Relaxed structures from a DFT study of the Σ5 (210)[001] symmetric tilt grain boundary in fcc Al

They can include metastable forms and reference structures, such as a clean host or a free molecule. Learned potentials proposed many of the starting structures, and made any amorphous part.

One form of the boundary (Al182), relaxed in r2SCAN:
182
Lattice="7.9893 0 0 -1.9973 13.3985 0 0 0 28.0591" pbc="T T T"
Al 1.992 10.271 0.845
Al 5.997 10.268 0.843
Al 1.999 1.335 0.882
Al 5.99 1.338 0.868
Al 0.003 5.806 0.866
Al 3.991 5.801 0.861
Al -0.001 8.474 1.736
Al 2.001 4.009 1.773
Al 5.991 4.008 1.786
Al 3.997 8.472 1.77
Al 1.992 12.948 1.758
Al 5.998 12.946 1.757
Al 3.996 11.179 2.589
Al 0.001 2.218 2.678
Al 3.994 2.227 2.681
Al 2.021 6.683 2.669
Al 5.969 6.682 2.666
Al -0.001 11.157 2.652
Al 1.999 0.459 3.539
Al 5.991 0.453 3.532
Al 0.003 4.899 3.53
Al 1.989 9.38 3.51
Al 6 9.382 3.511
Al 3.992 4.919 3.552
Al -0.001 7.529 4.363
Al 1.992 3.098 4.488
Al 5.996 3.098 4.486
Al 1.987 12.061 4.454
Al 5.999 12.068 4.458
Al 3.993 7.59 4.551
Al 3.994 10.343 5.196
Al -0.007 1.334 5.432
Al 4.001 1.321 5.424
Al 1.997 5.787 5.422
Al 5.991 5.787 5.417
Al -0.002 10.321 5.375
Al 3.997 3.948 6.142
Al -0.003 3.999 6.147
Al 1.809 8.445 6.113
Al 6.177 8.443 6.112
Al 3.993 12.929 6.143
Al -0.001 12.956 6.144
Al 6.002 2.149 7.429
Al 1.988 2.163 7.429
Al 4.001 6.42 7.429
Al 0 6.592 7.429
Al 3.993 9.114 7.429
Al 1.966 11.143 7.429
Al 6.021 11.145 7.429
Al 3.997 3.948 8.716
Al -0.003 3.999 8.711
Al 1.809 8.445 8.744
Al 6.177 8.443 8.745
Al 3.993 12.929 8.714
Al -0.001 12.956 8.714
Al -0.007 1.334 9.426
Al 4.001 1.321 9.434
Al 1.997 5.787 9.436
Al 5.991 5.787 9.441
Al -0.002 10.321 9.483
Al 3.994 10.343 9.662
Al 3.993 7.59 10.306
Al 1.992 3.098 10.37
Al 5.996 3.098 10.372
Al 1.987 12.061 10.404
Al 5.999 12.068 10.4
Al -0.001 7.529 10.494
Al 1.999 0.459 11.319
Al 5.991 0.453 11.326
Al 0.003 4.899 11.328
Al 3.992 4.919 11.305
Al 1.989 9.38 11.348
Al 6 9.382 11.347
Al 0.001 2.218 12.179
Al 3.994 2.227 12.177
Al 2.021 6.683 12.189
Al 5.969 6.682 12.192
Al -0.001 11.157 12.206
Al 3.996 11.179 12.269
Al 2.001 4.009 13.085
Al 5.991 4.008 13.072
Al -0.001 8.474 13.122
Al 3.997 8.472 13.088
Al 1.992 12.948 13.1
Al 5.998 12.946 13.101
Al 1.999 1.335 13.976
Al 5.99 1.338 13.99
Al 0.003 5.806 13.992
Al 3.991 5.801 13.996
Al 1.992 10.271 14.013
Al 5.997 10.268 14.015
Al -0.005 3.13 14.872
Al 4 3.128 14.874
Al 2.001 7.597 14.891
Al 5.989 7.593 14.896
Al 0.002 12.06 14.898
Al 3.993 12.063 14.911
Al -0.006 0.453 15.786
Al 4 0.45 15.788
Al 1.995 4.927 15.799
Al 5.993 4.924 15.766
Al 0.001 9.39 15.816
Al 3.991 9.389 15.802
Al 1.996 2.219 16.619
Al 5.993 2.241 16.681
Al 0.023 6.716 16.695
Al 3.971 6.716 16.698
Al 1.998 11.172 16.711
Al 5.991 11.181 16.708
Al -0.008 4.017 17.54
Al 4.003 4.018 17.54
Al 2 8.479 17.582
Al 5.989 8.499 17.559
Al 0.001 12.945 17.561
Al 3.993 12.939 17.568
Al 5.993 5.87 18.393
Al -0.007 1.33 18.487
Al 4.005 1.338 18.483
Al -0.004 10.3 18.515
Al 4 10.301 18.517
Al 1.999 5.809 18.581
Al 1.998 3.056 19.226
Al 5.994 3.077 19.404
Al 0.001 7.612 19.447
Al 3.995 7.611 19.452
Al 1.991 12.077 19.453
Al 5.999 12.064 19.462
Al -0.185 4.955 20.142
Al 4.183 4.954 20.143
Al 5.993 0.443 20.174
Al 1.999 0.47 20.173
Al 5.995 9.399 20.176
Al 1.995 9.45 20.172
Al -0.029 2.253 21.458
Al 4.026 2.256 21.458
Al 1.999 4.285 21.458
Al 5.992 6.807 21.458
Al 1.991 6.978 21.458
Al -0.01 11.249 21.458
Al 4.004 11.235 21.458
Al 5.993 0.443 22.743
Al 1.999 0.47 22.744
Al 5.995 9.399 22.741
Al 1.995 9.45 22.745
Al -0.185 4.955 22.775
Al 4.183 4.954 22.774
Al 5.994 3.077 23.513
Al 0.001 7.612 23.47
Al 3.995 7.611 23.465
Al 1.991 12.077 23.464
Al 5.999 12.064 23.455
Al 1.998 3.056 23.691
Al 1.999 5.809 24.336
Al -0.007 1.33 24.43
Al 4.005 1.338 24.433
Al -0.004 10.3 24.402
Al 4 10.301 24.4
Al 5.993 5.87 24.524
Al 2 8.479 25.335
Al 3.993 12.939 25.348
Al -0.008 4.017 25.377
Al 4.003 4.018 25.377
Al 5.989 8.499 25.357
Al 0.001 12.945 25.356
Al 5.993 2.241 26.236
Al 0.023 6.716 26.222
Al 3.971 6.716 26.219
Al 1.998 11.172 26.206
Al 5.991 11.181 26.209
Al 1.996 2.219 26.298
Al -0.006 0.453 27.13
Al 4 0.45 27.129
Al 1.995 4.927 27.117
Al 0.001 9.39 27.101
Al 3.991 9.389 27.115
Al 5.993 4.924 27.151
Al -0.005 3.13 28.045
Al 4 3.128 28.042
Al 2.001 7.597 28.026
Al 5.989 7.593 28.021
Al 0.002 12.06 28.019
Al 3.993 12.063 28.006

One form of the boundary (Al182), relaxed in r2SCAN:
182
Lattice="11.984 0 0 3.9947 8.9323 0 0 0 28.0542" pbc="T T T"
Al 3.01 1.79 0.742
Al 6.986 1.783 0.749
Al 10.979 1.783 0.732
Al 8.996 6.243 0.733
Al 12.975 6.241 0.733
Al 4.995 6.241 0.756
Al 1.001 0.015 1.567
Al 10.986 4.445 1.62
Al 8.992 8.929 1.64
Al 12.983 8.927 1.643
Al 3.003 4.462 1.656
Al 6.987 4.464 1.654
Al 4.999 2.703 2.518
Al 8.988 2.688 2.503
Al 12.982 2.681 2.501
Al 7.01 7.15 2.49
Al 14.962 7.148 2.5
Al 10.989 7.157 2.5
Al 3.014 0.889 3.431
Al 6.995 0.886 3.442
Al 10.97 0.896 3.439
Al 9.034 5.323 3.403
Al 12.937 5.323 3.399
Al 4.994 5.361 3.513
Al 4.997 8.112 4.16
Al 2.992 3.562 4.39
Al 6.996 3.569 4.389
Al 10.99 3.565 4.396
Al 9.015 8.048 4.365
Al 12.962 8.059 4.376
Al 5.004 1.741 5.113
Al 1.005 1.765 5.118
Al 8.981 1.785 5.121
Al 2.826 6.207 5.09
Al 7.156 6.216 5.089
Al 10.992 6.235 5.119
Al 5.001 4.217 6.404
Al 9.012 4.396 6.404
Al 12.965 4.382 6.404
Al 4.988 6.917 6.404
Al 7.041 8.902 6.404
Al 10.998 8.859 6.404
Al 14.935 8.926 6.404
Al 5.004 1.741 7.695
Al 1.005 1.765 7.69
Al 8.981 1.785 7.688
Al 2.826 6.207 7.718
Al 7.156 6.216 7.719
Al 10.992 6.235 7.689
Al 2.992 3.562 8.419
Al 6.996 3.569 8.419
Al 10.99 3.565 8.412
Al 9.015 8.048 8.443
Al 12.962 8.059 8.433
Al 4.997 8.112 8.649
Al 4.994 5.361 9.295
Al 3.014 0.889 9.378
Al 6.995 0.886 9.367
Al 10.97 0.896 9.369
Al 9.034 5.323 9.406
Al 12.937 5.323 9.41
Al 4.999 2.703 10.29
Al 8.988 2.688 10.305
Al 12.982 2.681 10.307
Al 7.01 7.15 10.318
Al 14.962 7.148 10.308
Al 10.989 7.157 10.308
Al 1.001 0.015 11.241
Al 10.986 4.445 11.188
Al 3.003 4.462 11.152
Al 6.987 4.464 11.154
Al 8.992 8.929 11.169
Al 12.983 8.927 11.166
Al 3.01 1.79 12.067
Al 6.986 1.783 12.06
Al 10.979 1.783 12.077
Al 4.995 6.241 12.052
Al 8.996 6.243 12.075
Al 12.975 6.241 12.075
Al 4.997 3.577 12.962
Al 8.983 3.572 12.976
Al 12.987 3.573 12.977
Al 7.001 8.039 12.979
Al 10.985 8.038 12.97
Al 14.973 8.03 12.96
Al 1.006 0.902 13.876
Al 4.994 0.895 13.865
Al 8.978 0.893 13.857
Al 2.992 5.359 13.859
Al 6.995 5.361 13.859
Al 10.982 5.355 13.874
Al 3.004 2.691 14.76
Al 6.983 2.689 14.76
Al 10.983 2.691 14.783
Al 5 7.149 14.759
Al 8.993 7.149 14.776
Al 12.969 7.143 14.769
Al 4.993 4.487 15.647
Al 14.978 8.917 15.594
Al 2.995 0.006 15.67
Al 6.986 0.003 15.667
Al 8.991 4.468 15.681
Al 12.975 4.471 15.683
Al 1.017 1.784 16.527
Al 4.989 1.775 16.527
Al 8.969 1.783 16.517
Al 6.991 6.245 16.53
Al 10.98 6.229 16.546
Al 2.997 6.251 16.528
Al 3.042 3.609 17.426
Al 6.944 3.61 17.43
Al 10.984 3.572 17.541
Al 5.009 8.037 17.466
Al 8.984 8.046 17.469
Al 12.964 8.043 17.458
Al 10.982 0.82 18.187
Al 3.017 0.873 18.403
Al 6.963 0.885 18.393
Al 4.989 5.367 18.424
Al 8.982 5.363 18.416
Al 12.987 5.37 18.417
Al 4.987 2.697 19.146
Al 8.822 2.717 19.116
Al 13.152 2.725 19.118
Al 6.997 7.147 19.148
Al 10.974 7.192 19.141
Al 14.973 7.167 19.145
Al 1.044 0.006 20.431
Al 8.938 0.03 20.431
Al 4.981 0.074 20.431
Al 10.99 2.015 20.431
Al 6.967 4.536 20.431
Al 3.014 4.551 20.431
Al 10.978 4.715 20.431
Al 4.987 2.697 21.717
Al 8.822 2.717 21.746
Al 13.152 2.725 21.745
Al 6.997 7.147 21.715
Al 10.974 7.192 21.722
Al 14.973 7.167 21.717
Al 4.989 5.367 22.439
Al 8.982 5.363 22.446
Al 12.987 5.37 22.446
Al 3.017 0.873 22.46
Al 6.963 0.885 22.47
Al 10.982 0.82 22.676
Al 10.984 3.572 23.322
Al 3.042 3.609 23.437
Al 6.944 3.61 23.433
Al 5.009 8.037 23.397
Al 8.984 8.046 23.394
Al 12.964 8.043 23.405
Al 1.017 1.784 24.335
Al 4.989 1.775 24.335
Al 8.969 1.783 24.345
Al 6.991 6.245 24.332
Al 10.98 6.229 24.317
Al 2.997 6.251 24.334
Al 2.995 0.006 25.193
Al 6.986 0.003 25.196
Al 4.993 4.487 25.215
Al 8.991 4.468 25.181
Al 12.975 4.471 25.179
Al 14.978 8.917 25.269
Al 3.004 2.691 26.102
Al 6.983 2.689 26.102
Al 10.983 2.691 26.079
Al 5 7.149 26.104
Al 8.993 7.149 26.087
Al 12.969 7.143 26.094
Al 1.006 0.902 26.987
Al 4.994 0.895 26.998
Al 8.978 0.893 27.006
Al 2.992 5.359 27.004
Al 6.995 5.361 27.004
Al 10.982 5.355 26.989
Al 4.997 3.577 27.901
Al 8.983 3.572 27.886
Al 12.987 3.573 27.886
Al 7.001 8.039 27.884
Al 10.985 8.038 27.892
Al 14.973 8.03 27.903

One form of the boundary (Al32), relaxed in r2SCAN:
{"group": "Cmcm", "cell": {"a": 3.995, "b": 8.932, "c": 29.565}, "sites": [["Al", "4a", 0, 0, 0], ["Al", "4c", 0, 0.3952, 0.25], ["Al", "8f", 0, 0.0989, 0.207], ["Al", "8f", 0, 0.1004, 0.5911], ["Al", "8f", 0, 0.1999, 0.6835], ["Al", "8f", 0, 0.2015, 0.12], ["Al", "8f", 0, 0.3003, 0.0304], ["Al", "8f", 0, 0.4009, 0.5608], ["Al", "8f", 0, 0.4978, 0.1517]]}

One form of the boundary (Al32), relaxed in r2SCAN:
{"group": "Cmcm", "cell": {"a": 3.995, "b": 8.932, "c": 29.565}, "sites": [["Al", "4a", 0, 0, 0], ["Al", "4c", 0, 0.3952, 0.75], ["Al", "8f", 0, 0.0989, 0.707], ["Al", "8f", 0, 0.1004, 0.0911], ["Al", "8f", 0, 0.1999, 0.1835], ["Al", "8f", 0, 0.2016, 0.62], ["Al", "8f", 0, 0.3003, 0.5304], ["Al", "8f", 0, 0.4009, 0.0608], ["Al", "8f", 0, 0.4978, 0.6517]]}

One form of the boundary (Al62), relaxed in r2SCAN:
62
Lattice="5.992 -4.4662 0 1.9973 4.4662 0 0 0 28.5268" pbc="T T T"
Al 6.021 -3.275 0.743
Al 4.008 1.184 0.757
Al 2.014 -0.6 1.636
Al 6.016 -0.606 1.671
Al 4.022 -2.383 2.512
Al 2.01 2.073 2.565
Al 6.016 -4.163 3.426
Al 4.012 0.287 3.427
Al 4.011 2.954 4.316
Al 6.015 -1.491 4.393
Al 6.007 1.23 5.174
Al 2.033 1.195 5.292
Al 3.915 -0.634 6.079
Al 2.104 3.833 6.062
Al 6.137 -2.516 7.282
Al 3.951 2.118 7.358
Al 5.988 0.153 7.552
Al 3.667 -0.393 8.736
Al 2.3 4.051 8.746
Al 1.994 1.515 9.592
Al 3.952 -2.912 9.718
Al 5.979 -1.154 10.342
Al 1.977 -1.238 10.664
Al 5.97 -3.857 11.407
Al 3.976 0.567 11.438
Al 1.943 2.372 12.312
Al 4.005 -2.086 12.37
Al 5.978 -0.307 13.192
Al 1.971 -0.296 13.256
Al 5.976 -2.983 14.125
Al 3.97 1.485 14.107
Al 3.981 -1.184 15.02
Al 1.969 3.275 15.006
Al 1.973 0.606 15.934
Al 5.975 0.6 15.899
Al 5.979 -2.073 16.829
Al 3.968 2.383 16.776
Al 3.977 -0.287 17.69
Al 1.973 4.163 17.689
Al 3.978 -2.954 18.579
Al 1.974 1.491 18.656
Al 1.982 -1.23 19.437
Al 5.957 -1.195 19.555
Al 5.885 -3.833 20.326
Al 4.074 0.634 20.342
Al 1.852 2.516 21.546
Al 4.038 -2.118 21.621
Al 2.001 -0.153 21.816
Al 5.69 -4.051 23.009
Al 4.323 0.393 23
Al 5.996 -1.515 23.855
Al 4.038 2.912 23.981
Al 2.011 1.154 24.605
Al 6.012 1.238 24.927
Al 4.014 -0.567 25.702
Al 2.02 3.857 25.67
Al 6.046 -2.372 26.575
Al 3.984 2.086 26.634
Al 2.011 0.307 27.455
Al 6.019 0.296 27.519
Al 4.019 -1.485 28.371
Al 2.013 2.983 28.389

One form of the boundary (Al122), relaxed in r2SCAN:
122
Lattice="7.9893 0 0 0 8.9323 0 0 0 28.1479" pbc="T T T"
Al 4.996 1.785 0.749
Al 6.992 6.239 0.734
Al 0.996 1.784 0.762
Al 2.996 6.238 0.769
Al 2.997 0.014 1.59
Al 1.022 4.451 1.66
Al 4.972 4.452 1.659
Al 6.991 8.919 1.655
Al 2.998 2.687 2.537
Al 6.99 2.678 2.515
Al 0.99 7.143 2.506
Al 5.003 7.139 2.515
Al 6.992 5.301 3.368
Al 0.989 0.89 3.457
Al 5.004 0.891 3.452
Al 2.997 5.352 3.538
Al 2.997 8.087 4.185
Al 1.008 3.557 4.415
Al 4.986 3.56 4.412
Al 6.991 8.081 4.378
Al 2.998 1.712 5.147
Al 0.822 6.207 5.122
Al 5.173 6.204 5.123
Al 6.99 1.791 5.15
Al 2.999 4.2 6.442
Al 6.992 4.371 6.442
Al 2.998 6.897 6.442
Al 0.948 8.901 6.442
Al 5.045 8.898 6.442
Al 2.998 1.712 7.737
Al 6.99 1.791 7.733
Al 0.822 6.207 7.762
Al 5.173 6.204 7.761
Al 1.008 3.557 8.469
Al 4.986 3.56 8.471
Al 6.991 8.081 8.505
Al 2.997 8.087 8.699
Al 2.997 5.352 9.346
Al 0.989 0.89 9.427
Al 5.004 0.891 9.432
Al 6.992 5.301 9.516
Al 2.998 2.687 10.346
Al 6.99 2.678 10.369
Al 0.99 7.143 10.377
Al 5.003 7.139 10.369
Al 1.022 4.451 11.224
Al 4.972 4.452 11.225
Al 6.991 8.919 11.229
Al 2.997 0.014 11.293
Al 0.996 1.784 12.122
Al 4.996 1.785 12.135
Al 2.996 6.238 12.115
Al 6.992 6.239 12.149
Al 3 3.57 13.033
Al 6.986 3.576 13.033
Al 0.994 8.036 13.04
Al 4.998 8.03 13.022
Al 2.991 0.902 13.936
Al 6.995 0.896 13.918
Al 1.003 5.357 13.925
Al 4.989 5.362 13.924
Al 0.997 2.693 14.808
Al 4.994 2.695 14.843
Al 2.993 7.147 14.823
Al 6.993 7.148 14.836
Al 0.999 0.013 15.729
Al 3.018 4.48 15.733
Al 6.968 4.482 15.734
Al 4.993 8.919 15.664
Al 2.986 1.793 16.589
Al 6.999 1.79 16.58
Al 4.992 6.245 16.611
Al 0.999 6.254 16.589
Al 0.997 3.631 17.442
Al 2.985 8.041 17.526
Al 7.001 8.042 17.531
Al 4.992 3.58 17.612
Al 4.992 0.846 18.259
Al 0.999 0.851 18.452
Al 3.003 5.373 18.486
Al 6.981 5.375 18.489
Al 2.817 2.729 19.197
Al 7.167 2.725 19.196
Al 0.999 7.141 19.224
Al 4.991 7.221 19.221
Al 2.944 0.034 20.516
Al 7.041 0.032 20.516
Al 4.991 2.035 20.516
Al 0.998 4.562 20.516
Al 4.99 4.733 20.516
Al 2.817 2.729 21.835
Al 7.167 2.725 21.836
Al 0.999 7.141 21.807
Al 4.991 7.221 21.81
Al 3.003 5.373 22.545
Al 6.981 5.375 22.543
Al 0.999 0.851 22.579
Al 4.992 0.846 22.773
Al 4.992 3.58 23.42
Al 2.985 8.041 23.506
Al 7.001 8.042 23.501
Al 0.997 3.631 23.59
Al 2.986 1.793 24.443
Al 4.992 6.245 24.42
Al 0.999 6.254 24.443
Al 6.999 1.79 24.451
Al 0.999 0.013 25.303
Al 3.018 4.48 25.299
Al 6.968 4.482 25.298
Al 4.993 8.919 25.367
Al 0.997 2.693 26.223
Al 4.994 2.695 26.189
Al 2.993 7.147 26.209
Al 6.993 7.148 26.196
Al 2.991 0.902 27.096
Al 6.995 0.896 27.114
Al 1.003 5.357 27.107
Al 4.989 5.362 27.107
Al 3 3.57 27.998
Al 6.986 3.576 27.999
Al 0.994 8.036 27.992
Al 4.998 8.03 28.01

The boundary's supercell (Al160), relaxed in r2SCAN:
160
Lattice="9.9866 4.4662 0 0 8.9323 0 0 0 29.5646" pbc="T T T"
Al 0 2.674 0.41
Al 3.994 2.674 0.41
Al 1.997 7.14 0.41
Al 5.991 7.14 0.41
Al 7.989 11.607 0.41
Al 0 5.34 1.313
Al 3.994 5.34 1.313
Al 7.989 5.34 1.313
Al 1.997 9.806 1.313
Al 5.992 9.806 1.313
Al 1.997 3.547 2.217
Al 5.992 3.547 2.215
Al 0 8.013 2.216
Al 3.994 8.013 2.216
Al 7.989 8.013 2.216
Al 0 1.778 3.074
Al 1.997 6.244 3.073
Al 5.992 6.244 3.073
Al 3.994 10.71 3.073
Al 7.989 10.71 3.074
Al -0.001 4.424 4.007
Al 3.994 4.424 4.005
Al 7.989 4.424 4.007
Al 1.997 8.891 4.006
Al 5.992 8.89 4.006
Al 1.998 2.652 4.94
Al 0 7.118 4.94
Al 3.995 7.119 4.939
Al 7.989 7.118 4.939
Al 5.992 11.585 4.938
Al 0 0.851 5.643
Al 1.998 5.318 5.643
Al 5.991 5.317 5.642
Al 3.996 9.784 5.643
Al 7.989 9.783 5.643
Al 0 3.496 6.919
Al 3.996 3.495 6.918
Al 1.997 7.963 6.918
Al 5.992 7.962 6.918
Al 7.989 12.427 6.919
Al 0.001 0.85 8.195
Al 1.998 5.317 8.194
Al 5.992 5.316 8.194
Al 3.995 9.783 8.195
Al 7.989 9.783 8.195
Al 1.998 2.652 8.899
Al 0.001 7.117 8.899
Al 3.995 7.118 8.9
Al 7.99 7.118 8.898
Al 5.993 11.584 8.9
Al 0 4.423 9.833
Al 3.995 4.423 9.832
Al 7.99 4.424 9.833
Al 1.998 8.889 9.832
Al 5.992 8.89 9.833
Al 0.001 1.777 10.764
Al 1.997 6.243 10.764
Al 5.993 6.243 10.765
Al 3.995 10.709 10.765
Al 7.99 10.709 10.766
Al 1.998 3.545 11.623
Al 5.992 3.545 11.623
Al 0.001 8.012 11.622
Al 3.995 8.011 11.622
Al 7.99 8.012 11.623
Al 0 5.339 12.525
Al 3.995 5.338 12.525
Al 7.99 5.339 12.525
Al 1.998 9.805 12.525
Al 5.993 9.805 12.525
Al 0.001 2.673 13.428
Al 3.995 2.673 13.429
Al 1.998 7.139 13.428
Al 5.992 7.139 13.428
Al 7.99 11.605 13.429
Al 1.998 4.465 14.31
Al 5.992 4.465 14.31
Al 0 8.931 14.311
Al 3.995 8.932 14.311
Al 7.989 8.932 14.311
Al 1.998 1.792 15.193
Al 0 6.258 15.192
Al 3.995 6.258 15.192
Al 7.989 6.258 15.192
Al 5.993 10.725 15.193
Al 0 3.592 16.095
Al 3.995 3.592 16.095
Al 7.99 3.592 16.095
Al 1.997 8.058 16.096
Al 5.993 8.059 16.095
Al 0 0.919 16.999
Al 1.998 5.386 16.998
Al 5.993 5.386 16.998
Al 3.995 9.851 16.997
Al 7.99 9.852 16.999
Al 1.997 2.688 17.856
Al 5.993 2.689 17.855
Al 0 7.154 17.856
Al 3.995 7.154 17.855
Al 7.99 7.154 17.856
Al 0.001 4.508 18.789
Al 3.995 4.508 18.788
Al 7.989 4.508 18.789
Al 1.998 8.974 18.789
Al 5.992 8.974 18.788
Al 0 1.814 19.723
Al 3.994 1.814 19.72
Al 1.998 6.28 19.722
Al 5.992 6.279 19.721
Al 7.989 10.747 19.723
Al 1.997 3.615 20.426
Al 5.991 3.615 20.425
Al 0 8.081 20.426
Al 3.995 8.081 20.425
Al 7.989 8.081 20.425
Al 1.998 0.971 21.702
Al 0 5.436 21.701
Al 3.994 5.437 21.701
Al 7.989 5.436 21.7
Al 5.99 9.903 21.7
Al 1.997 3.615 22.977
Al 5.991 3.616 22.977
Al -0.001 8.082 22.977
Al 3.994 8.082 22.976
Al 7.989 8.082 22.977
Al -0.001 1.815 23.681
Al 3.994 1.815 23.683
Al 1.997 6.28 23.681
Al 5.991 6.28 23.682
Al 7.989 10.747 23.681
Al 0 4.509 24.615
Al 3.994 4.508 24.615
Al 7.989 4.509 24.614
Al 1.997 8.975 24.615
Al 5.992 8.975 24.615
Al 1.996 2.689 25.548
Al 5.992 2.69 25.548
Al -0.001 7.155 25.547
Al 3.994 7.156 25.547
Al 7.989 7.156 25.547
Al 1.996 5.386 26.405
Al 5.992 5.387 26.405
Al 9.985 5.386 26.405
Al 3.994 9.853 26.405
Al 7.989 9.853 26.405
Al 0 3.594 27.308
Al 3.994 3.594 27.307
Al 7.989 3.594 27.307
Al 1.996 8.06 27.308
Al 5.992 8.06 27.307
Al 1.997 1.793 28.212
Al -0.001 6.26 28.211
Al 3.994 6.26 28.211
Al 7.989 6.26 28.211
Al 5.991 10.726 28.211
Al 0 0.001 29.093
Al 1.997 4.467 29.093
Al 5.992 4.467 29.093
Al 3.995 8.933 29.093
Al 7.989 8.933 29.093

The boundary's supercell (Al158), relaxed in r2SCAN:
158
Lattice="9.9866 4.4662 0 0 8.9323 0 0 0 29.5646" pbc="T T T"
Al 3.996 2.671 0.425
Al 1.991 7.134 0.424
Al 5.99 7.137 0.425
Al 7.995 11.6 0.424
Al 0 2.662 0.453
Al 0 5.339 1.322
Al 3.992 5.33 1.336
Al 8.006 5.335 1.344
Al 1.98 9.801 1.344
Al 5.995 9.796 1.336
Al 1.985 3.542 2.25
Al 6.01 3.553 2.242
Al 3.976 8.019 2.242
Al 8.001 8.008 2.249
Al 0 8.018 2.27
Al 5.992 6.238 3.077
Al 1.987 6.252 3.094
Al 3.995 10.704 3.077
Al 8 10.718 3.094
Al 0 1.755 3.196
Al 0 4.445 4.037
Al 3.976 4.398 4.022
Al 6.01 8.864 4.021
Al 8.04 4.453 4.094
Al 1.946 8.919 4.094
Al 4 7.115 4.938
Al 5.986 11.581 4.938
Al 1.935 2.615 5.026
Al 8.051 7.082 5.026
Al -0.001 7.202 5.059
Al 5.986 5.325 5.645
Al 4.001 9.791 5.645
Al 2.005 5.325 5.652
Al 7.981 9.792 5.652
Al 3.988 3.511 6.918
Al 0 3.611 6.939
Al 2.057 7.961 6.911
Al 5.998 7.977 6.918
Al 7.929 12.427 6.911
Al 0 0.883 7.783
Al 2.004 5.347 8.195
Al 5.966 5.34 8.192
Al 4.02 9.806 8.192
Al 7.983 9.813 8.195
Al 1.977 2.652 8.823
Al 8.01 7.118 8.823
Al 0 7.164 8.829
Al 3.995 7.141 8.911
Al 5.992 11.607 8.912
Al 8.032 4.459 9.75
Al 1.954 8.925 9.75
Al 3.983 4.429 9.833
Al 0 4.451 9.81
Al 6.004 8.895 9.832
Al 0 1.775 10.648
Al 3.989 1.79 10.761
Al 1.989 6.266 10.755
Al 5.997 6.256 10.761
Al 7.998 10.732 10.755
Al 1.985 3.557 11.601
Al 6.005 3.569 11.609
Al 0 8.034 11.594
Al 3.982 8.035 11.609
Al 8.001 8.023 11.601
Al 1.983 0.887 12.498
Al 0 5.356 12.526
Al 3.994 5.351 12.516
Al 8.004 5.353 12.498
Al 5.993 9.818 12.516
Al 0 2.68 13.404
Al 3.994 2.69 13.422
Al 1.992 7.152 13.427
Al 5.993 7.156 13.422
Al 7.995 11.618 13.427
Al 0 0.01 14.313
Al 1.994 4.478 14.317
Al 5.999 4.479 14.318
Al 3.988 8.945 14.318
Al 7.993 8.944 14.317
Al 1.992 1.799 15.206
Al 0 6.271 15.235
Al 3.996 6.261 15.208
Al 7.995 6.265 15.206
Al 5.991 10.727 15.208
Al 0 3.593 16.105
Al 3.992 3.602 16.118
Al 8.006 3.597 16.126
Al 1.981 8.064 16.126
Al 5.995 8.068 16.118
Al 1.986 5.39 17.032
Al 6.011 5.38 17.025
Al 3.976 9.846 17.024
Al 8.002 9.857 17.032
Al 0 0.915 17.053
Al 1.987 2.68 17.876
Al 5.992 2.695 17.859
Al 8 7.146 17.876
Al 3.995 7.161 17.859
Al 0 7.177 17.978
Al 0 4.488 18.819
Al 3.976 4.534 18.804
Al 6.011 9.001 18.804
Al 8.041 4.479 18.877
Al 1.946 8.945 18.876
Al 4 1.817 19.72
Al 5.987 6.283 19.72
Al 0.001 1.731 19.841
Al 1.936 6.317 19.808
Al 8.051 10.783 19.809
Al 2.006 3.607 20.435
Al 5.986 3.607 20.427
Al 4.001 8.074 20.427
Al 7.981 8.073 20.435
Al 2.058 0.971 21.694
Al 0 5.322 21.722
Al 3.988 5.421 21.7
Al 7.929 5.437 21.693
Al 5.999 9.888 21.7
Al 0 8.049 22.565
Al 2.004 3.586 22.977
Al 5.966 3.592 22.975
Al 4.02 8.058 22.975
Al 7.982 8.052 22.977
Al 0 1.769 23.611
Al 1.976 6.28 23.605
Al 8.01 10.746 23.605
Al 3.995 1.791 23.694
Al 5.992 6.257 23.694
Al 8.032 4.473 24.532
Al 1.955 8.94 24.532
Al 0 4.482 24.592
Al 3.983 4.503 24.615
Al 6.004 8.969 24.615
Al 0 7.158 25.43
Al 1.989 2.667 25.537
Al 3.989 7.143 25.543
Al 7.998 7.133 25.537
Al 5.997 11.609 25.543
Al 0 0.898 26.376
Al 1.985 5.375 26.384
Al 6.005 5.364 26.392
Al 3.982 9.83 26.392
Al 8.001 9.841 26.384
Al 0 3.576 27.309
Al 3.994 3.581 27.298
Al 8.003 3.58 27.281
Al 1.983 8.046 27.281
Al 5.993 8.047 27.298
Al 1.991 1.78 28.21
Al 3.994 6.243 28.204
Al 7.995 6.247 28.209
Al 0 6.252 28.186
Al 5.993 10.709 28.205
Al 1.994 4.455 29.099
Al 5.999 4.454 29.1
Al 0 8.922 29.096
Al 3.987 8.92 29.1
Al 7.993 8.921 29.099
